Relaxed structures from a DFT study of PdAl2 (Fm-3m)

They can include metastable forms and reference structures, such as a clean host or a free molecule. Learned potentials proposed many of the starting structures, and made any amorphous part.

A crystal (2 Al and 1 Pd atoms), relaxed in rev-vdW-DF2:
3
Lattice="0 2.9621 2.9621 2.9621 0 2.9621 2.9621 2.9621 0" pbc="T T T"
Pd 0 0 0
Al 1.481 1.481 1.481
Al 4.443 4.443 4.443
